Relaxed structures: P63/mmc GaSe(0001) on I41/amd ScPO4(100)

6 cells of GaSe(0001) on 2 of ScPO4(100), with [1-100] along [010]; the film is strained by +2.9% and +0.8% in the plane and −0.8% along its normal. The learned potential PET-MAD placed the film on the substrate, for up to three pairs of terminations. DFT then relaxed up to 6 Å on each side of the interface, with the rest of the substrate held and the rest of the film rigid, and the same atoms of each slab alone.

The interface (36 Ga, 96 O, 24 P, 24 Sc and 36 Se atoms), relaxed in r2SCAN+rVV10:
216
Lattice="0 6.5622 0 -11.5947 0 0 0 0 56" pbc="T T F"
O -6.194 0 7.016
O -0.397 0 7.016
O -6.851 3.28 7.015
O -1.054 3.28 7.015
O -8.265 1.168 8.089
O -2.468 1.168 8.089
O -10.575 2.113 8.087
O -4.778 2.113 8.087
P -5.801 3.281 8.101
P -0.004 3.281 8.101
O -10.576 4.45 8.085
O -4.778 4.45 8.085
O -8.267 5.394 8.084
O -2.47 5.394 8.084
P -7.244 6.561 8.102
P -1.446 6.561 8.102
Sc -8.605 3.281 8.262
Sc -2.807 3.281 8.262
Sc -10.237 6.561 8.259
Sc -4.44 6.561 8.259
O -6.705 3.282 9.384
O -0.907 3.282 9.384
O -6.34 6.56 9.384
O -0.543 6.56 9.384
O -9.16 3.282 10.288
O -3.363 3.282 10.288
O -9.683 6.561 10.287
O -3.886 6.561 10.287
P -8.701 0 11.473
Sc -5.817 0.001 11.461
P -2.904 0 11.473
Sc -0.02 0.001 11.461
O -7.731 1.189 11.472
O -1.933 1.189 11.472
O -11.112 2.093 11.472
O -5.315 2.093 11.472
P -10.141 3.281 11.475
Sc -7.224 3.283 11.461
P -4.344 3.281 11.475
Sc -1.427 3.283 11.461
O -11.112 4.469 11.475
O -5.314 4.469 11.475
O -7.73 5.374 11.474
O -1.932 5.374 11.474
O -9.668 0 12.66
O -3.871 0 12.66
O -9.173 3.281 12.66
O -3.376 3.281 12.66
O -6.275 0 13.569
O -0.477 0 13.569
O -6.769 3.281 13.569
O -0.972 3.281 13.569
Sc -10.145 0 14.755
P -7.247 0 14.755
Sc -4.348 0 14.755
P -1.449 0 14.755
O -8.219 1.186 14.755
O -2.421 1.186 14.755
O -10.623 2.095 14.755
O -4.825 2.095 14.755
Sc -8.696 3.281 14.755
P -5.797 3.281 14.755
Sc -2.899 3.281 14.755
P 0 3.281 14.755
O -10.623 4.467 14.755
O -4.825 4.467 14.755
O -8.219 5.376 14.755
O -2.421 5.376 14.755
O -6.275 0 15.941
O -0.477 0 15.941
O -6.769 3.281 15.941
O -0.972 3.281 15.941
O -9.668 0 16.85
O -3.871 0 16.85
O -9.173 3.281 16.85
O -3.376 3.281 16.85
P -8.696 0 18.036
Sc -5.797 0 18.036
P -2.899 0 18.036
Sc 0 0 18.036
O -7.724 1.186 18.036
O -1.927 1.186 18.036
O -11.117 2.095 18.036
O -5.32 2.095 18.036
P -10.145 3.281 18.036
Sc -7.247 3.281 18.036
P -4.348 3.281 18.036
Sc -1.449 3.281 18.036
O -11.117 4.467 18.036
O -5.32 4.467 18.036
O -7.724 5.376 18.036
O -1.927 5.376 18.036
O -9.668 0 19.222
O -3.871 0 19.222
O -9.173 3.281 19.222
O -3.376 3.281 19.222
O -6.275 0 20.131
O -0.477 0 20.131
O -6.769 3.281 20.131
O -0.972 3.281 20.131
Sc -10.129 0.001 21.324
P -7.242 0.002 21.319
Sc -4.331 0 21.324
O -8.214 1.192 21.318
O -2.418 1.188 21.322
O -10.627 2.091 21.318
O -4.829 2.093 21.322
Sc -8.713 3.282 21.324
P -5.802 3.283 21.32
Sc -2.915 3.281 21.325
P -0.004 3.28 21.32
O -10.627 4.47 21.322
O -4.829 4.472 21.318
O -8.216 5.375 21.322
O -2.417 5.371 21.318
P -1.445 6.561 21.319
O -6.258 0.004 22.505
O -6.787 3.287 22.505
O -0.99 3.276 22.505
O -0.46 6.559 22.505
O -9.607 0.018 23.402
O -9.234 3.274 23.401
O -3.436 3.29 23.403
O -3.81 6.546 23.402
Sc -11.514 0.003 24.547
Sc -7.327 3.291 24.547
Sc -1.53 3.273 24.548
Sc -5.717 6.561 24.547
P -8.698 0.006 24.675
O -7.68 1.178 24.712
O -1.877 1.162 24.669
O -11.159 2.119 24.709
O -5.373 2.109 24.67
P -10.143 3.293 24.674
P -4.346 3.272 24.675
O -5.361 4.446 24.71
O -11.17 4.456 24.669
O -7.674 5.402 24.668
O -1.883 5.387 24.712
P -2.901 6.558 24.675
O -3.945 0.013 25.77
O -3.303 3.241 25.771
O -9.1 3.325 25.769
O -9.742 6.552 25.77
Se -8.775 1.641 28.411
Se -4.949 1.667 28.392
Se -1.056 1.663 28.367
Se -10.748 4.925 28.391
Se -6.853 4.944 28.367
Se -2.977 4.945 28.412
Ga -10.721 0.565 29.507
Ga -6.856 0.579 29.538
Ga -2.999 0.58 29.498
Ga -8.794 3.846 29.494
Ga -4.922 3.862 29.51
Ga -1.065 3.859 29.538
Ga -10.727 0.576 31.945
Ga -2.993 0.584 31.94
Ga -8.79 3.862 31.938
Ga -4.928 3.86 31.947
Ga -6.856 0.569 31.961
Ga -1.061 3.85 31.961
Se -8.791 1.658 33.073
Se -4.926 1.658 33.073
Se -1.062 1.658 33.073
Se -10.724 4.939 33.073
Se -6.859 4.939 33.073
Se -2.994 4.939 33.073
Se -10.731 0.587 36.327
Se -6.867 0.587 36.327
Se -3.002 0.587 36.327
Se -8.799 3.868 36.327
Se -4.934 3.868 36.327
Se -1.069 3.868 36.327
Ga -8.799 1.668 37.458
Ga -4.934 1.668 37.458
Ga -1.069 1.668 37.458
Ga -10.731 4.949 37.458
Ga -6.866 4.949 37.458
Ga -3.002 4.949 37.458
Ga -8.793 1.663 39.894
Ga -4.928 1.663 39.894
Ga -1.063 1.663 39.894
Ga -10.725 4.944 39.894
Ga -6.861 4.944 39.894
Ga -2.996 4.944 39.894
Se -10.725 0.582 41.025
Se -6.86 0.582 41.025
Se -2.995 0.582 41.025
Se -8.793 3.863 41.025
Se -4.928 3.863 41.025
Se -1.063 3.863 41.025
Se -8.796 1.662 44.275
Se -4.931 1.662 44.275
Se -1.066 1.662 44.275
Se -10.728 4.943 44.275
Se -6.863 4.943 44.275
Se -2.998 4.943 44.275
Ga -10.727 0.58 45.406
Ga -6.862 0.58 45.406
Ga -2.997 0.58 45.406
Ga -8.795 3.861 45.406
Ga -4.93 3.861 45.406
Ga -1.065 3.861 45.406
Ga -10.731 0.583 47.85
Ga -6.866 0.583 47.85
Ga -3.001 0.583 47.85
Ga -8.798 3.864 47.85
Ga -4.933 3.864 47.85
Ga -1.069 3.864 47.85
Se -8.797 1.666 48.984
Se -4.932 1.666 48.984
Se -1.067 1.666 48.984
Se -10.729 4.947 48.984
Se -6.865 4.947 48.984
Se -3 4.947 48.984

The strained slab of P63/mmc GaSe(0001) alone (36 Ga and 36 Se atoms), relaxed in r2SCAN+rVV10:
72
Lattice="0 6.5622 0 -11.5947 0 0 0 0 34.56" pbc="T T F"
Se -8.793 1.66 6.97
Se -4.928 1.66 6.97
Se -1.063 1.66 6.97
Se -10.726 4.941 6.97
Se -6.861 4.941 6.97
Se -2.996 4.941 6.97
Ga -10.727 0.577 8.104
Ga -6.862 0.577 8.104
Ga -2.997 0.577 8.104
Ga -8.794 3.858 8.104
Ga -4.93 3.858 8.104
Ga -1.065 3.858 8.104
Ga -10.724 0.575 10.546
Ga -6.859 0.575 10.546
Ga -2.995 0.575 10.546
Ga -8.792 3.856 10.546
Ga -4.927 3.856 10.546
Ga -1.062 3.856 10.546
Se -8.792 1.657 11.679
Se -4.928 1.657 11.679
Se -1.063 1.657 11.679
Se -10.725 4.938 11.679
Se -6.86 4.938 11.679
Se -2.995 4.938 11.679
Se -10.732 0.586 14.933
Se -6.868 0.586 14.933
Se -3.003 0.586 14.933
Se -8.8 3.867 14.933
Se -4.935 3.867 14.933
Se -1.07 3.867 14.933
Ga -8.8 1.667 16.064
Ga -4.935 1.667 16.064
Ga -1.07 1.667 16.064
Ga -10.732 4.949 16.064
Ga -6.868 4.949 16.064
Ga -3.003 4.949 16.064
Ga -8.794 1.663 18.5
Ga -4.929 1.663 18.5
Ga -1.064 1.663 18.5
Ga -10.726 4.944 18.5
Ga -6.862 4.944 18.5
Ga -2.997 4.944 18.5
Se -10.726 0.581 19.631
Se -6.861 0.581 19.631
Se -2.996 0.581 19.631
Se -8.794 3.862 19.631
Se -4.929 3.862 19.631
Se -1.064 3.862 19.631
Se -8.797 1.661 22.881
Se -4.932 1.661 22.881
Se -1.067 1.661 22.881
Se -10.729 4.942 22.881
Se -6.864 4.942 22.881
Se -2.999 4.942 22.881
Ga -10.728 0.579 24.012
Ga -6.863 0.579 24.012
Ga -2.998 0.579 24.012
Ga -8.796 3.86 24.012
Ga -4.931 3.86 24.012
Ga -1.066 3.86 24.012
Ga -10.732 0.582 26.456
Ga -6.867 0.582 26.456
Ga -3.002 0.582 26.456
Ga -8.799 3.864 26.456
Ga -4.935 3.864 26.456
Ga -1.07 3.864 26.456
Se -8.798 1.665 27.59
Se -4.933 1.665 27.59
Se -1.068 1.665 27.59
Se -10.731 4.946 27.59
Se -6.866 4.946 27.59
Se -3.001 4.946 27.59
